Relaxed surfaces of NiPd3Hg4 (P4/mmm)

Miller indices refer to the conventional cell with roughly a = 6.1 Å, c = 3.6 Å. A slab's termination, or an adsorbate's site, needn't be the most stable one. Unless it was free, the lattice is the bulk crystal's, which may come from another functional.

A (100) slab with H added as an adsorbate (1 H, 16 Hg, 4 Ni and 12 Pd atoms), relaxed in RPBE with the first 22 atoms held:
33
Lattice="6.2218 0 0 0 7.474 0 0 0 26.7236" pbc="T T F"
Pd 3.111 0 6.361
Pd 0 0 6.522
Hg 1.538 2.118 7.341
Hg 4.683 2.118 7.341
Hg 1.538 5.356 7.341
Hg 4.683 5.356 7.341
Ni 0 0 9.13
Pd 3.111 0 9.081
Ni 0 3.737 9.054
Pd 3.111 3.737 9.067
Hg 1.517 1.857 10.515
Hg 4.704 1.857 10.515
Hg 1.517 5.617 10.515
Hg 4.704 5.617 10.515
Pd 0 0 12.119
Pd 3.111 0 12.116
Pd 0 3.737 12.104
Pd 3.111 3.737 12.108
Hg 1.517 1.88 13.709
Hg 4.704 1.88 13.709
Hg 1.517 5.594 13.709
Hg 4.704 5.594 13.709
Ni 6.177 3.738 15.111
Pd 3.139 3.736 15.153
Ni 0.01 7.473 15.176
Pd 3.109 7.472 15.176
Hg 1.503 1.605 16.866
Hg 4.669 1.666 16.865
Hg 4.669 5.794 16.86
Hg 1.505 5.858 16.865
Pd 0.019 3.732 17.856
Pd 3.022 3.73 17.968
H 1.506 3.703 18.788

A (100) slab with H added as an adsorbate (1 H, 16 Hg, 4 Ni and 12 Pd atoms), relaxed in RPBE with the first 22 atoms held:
33
Lattice="6.2218 0 0 0 7.474 0 0 0 26.7236" pbc="T T F"
Pd 3.111 0 6.361
Pd 0 0 6.522
Hg 1.538 2.118 7.341
Hg 4.683 2.118 7.341
Hg 1.538 5.356 7.341
Hg 4.683 5.356 7.341
Ni 0 0 9.13
Pd 3.111 0 9.081
Ni 0 3.737 9.054
Pd 3.111 3.737 9.067
Hg 1.517 1.857 10.515
Hg 4.704 1.857 10.515
Hg 1.517 5.617 10.515
Hg 4.704 5.617 10.515
Pd 0 0 12.119
Pd 3.111 0 12.116
Pd 0 3.737 12.104
Pd 3.111 3.737 12.108
Hg 1.517 1.88 13.709
Hg 4.704 1.88 13.709
Hg 1.517 5.594 13.709
Hg 4.704 5.594 13.709
Ni 0 3.746 15.102
Pd 3.111 3.747 15.131
Pd 3.111 7.448 15.139
Ni 0 0.018 15.198
Hg 1.56 5.725 16.834
Hg 4.662 5.725 16.834
Hg 1.524 1.484 16.946
Hg 4.697 1.484 16.946
Pd 0 3.652 17.719
Pd 3.111 3.523 17.949
H 3.111 2.301 18.983

A (100) slab with O added as an adsorbate (16 Hg, 4 Ni, 1 O and 12 Pd atoms), relaxed in RPBE with the first 22 atoms held:
33
Lattice="6.2218 0 0 0 7.474 0 0 0 26.7236" pbc="T T F"
Pd 3.111 0 6.361
Pd 0 0 6.522
Hg 1.538 2.118 7.341
Hg 4.683 2.118 7.341
Hg 1.538 5.356 7.341
Hg 4.683 5.356 7.341
Ni 0 0 9.13
Pd 3.111 0 9.081
Ni 0 3.737 9.054
Pd 3.111 3.737 9.067
Hg 1.517 1.857 10.515
Hg 4.704 1.857 10.515
Hg 1.517 5.617 10.515
Hg 4.704 5.617 10.515
Pd 0 0 12.119
Pd 3.111 0 12.116
Pd 0 3.737 12.104
Pd 3.111 3.737 12.108
Hg 1.517 1.88 13.709
Hg 4.704 1.88 13.709
Hg 1.517 5.594 13.709
Hg 4.704 5.594 13.709
Ni 0.034 7.468 15.145
Pd 3.097 3.722 15.18
Ni 6.199 3.762 15.167
Pd 3.119 7.47 15.151
Hg 4.693 1.673 16.781
Hg 1.587 5.741 16.804
Hg 4.747 5.815 16.825
Hg 1.463 1.283 17.019
Pd 0.011 3.744 17.86
Pd 3.262 3.779 17.97
O 1.639 2.737 18.69

A (100) slab with O added as an adsorbate (16 Hg, 4 Ni, 1 O and 12 Pd atoms), relaxed in RPBE with the first 22 atoms held:
33
Lattice="6.2218 0 0 0 7.474 0 0 0 26.7236" pbc="T T F"
Pd 3.111 0 6.361
Pd 0 0 6.522
Hg 1.538 2.118 7.341
Hg 4.683 2.118 7.341
Hg 1.538 5.356 7.341
Hg 4.683 5.356 7.341
Ni 0 0 9.13
Pd 3.111 0 9.081
Ni 0 3.737 9.054
Pd 3.111 3.737 9.067
Hg 1.517 1.857 10.515
Hg 4.704 1.857 10.515
Hg 1.517 5.617 10.515
Hg 4.704 5.617 10.515
Pd 0 0 12.119
Pd 3.111 0 12.116
Pd 0 3.737 12.104
Pd 3.111 3.737 12.108
Hg 1.517 1.88 13.709
Hg 4.704 1.88 13.709
Hg 1.517 5.594 13.709
Hg 4.704 5.594 13.709
Ni 0.038 0 15.183
Pd 3.115 0 15.172
Pd 3.139 3.737 15.191
Ni 6.152 3.737 15.175
Hg 4.718 1.627 16.85
Hg 1.549 1.682 16.8
Hg 1.549 5.792 16.8
Hg 4.718 5.847 16.85
Pd 6.18 3.737 17.875
Pd 3.259 3.737 17.998
O 1.581 3.737 19.055

A (100) slab (16 Hg, 4 Ni and 12 Pd atoms), relaxed in RPBE with the first 22 atoms held:
32
Lattice="6.2218 0 0 0 7.474 0 0 0 26.7236" pbc="T T F"
Pd 3.111 0 6.361
Pd 0 0 6.522
Hg 1.538 2.118 7.341
Hg 4.683 2.118 7.341
Hg 1.538 5.356 7.341
Hg 4.683 5.356 7.341
Ni 0 0 9.13
Pd 3.111 0 9.081
Ni 0 3.737 9.054
Pd 3.111 3.737 9.067
Hg 1.517 1.857 10.515
Hg 4.704 1.857 10.515
Hg 1.517 5.617 10.515
Hg 4.704 5.617 10.515
Pd 0 0 12.119
Pd 3.111 0 12.116
Pd 0 3.737 12.104
Pd 3.111 3.737 12.108
Hg 1.517 1.88 13.709
Hg 4.704 1.88 13.709
Hg 1.517 5.594 13.709
Hg 4.704 5.594 13.709
Ni 0.002 3.737 15.087
Pd 3.109 3.736 15.141
Pd 3.113 0 15.152
Ni 6.22 0 15.157
Hg 1.54 1.619 16.88
Hg 4.685 1.618 16.883
Hg 1.539 5.863 16.888
Hg 4.685 5.859 16.884
Pd 0.002 3.739 17.7
Pd 3.113 3.739 17.862
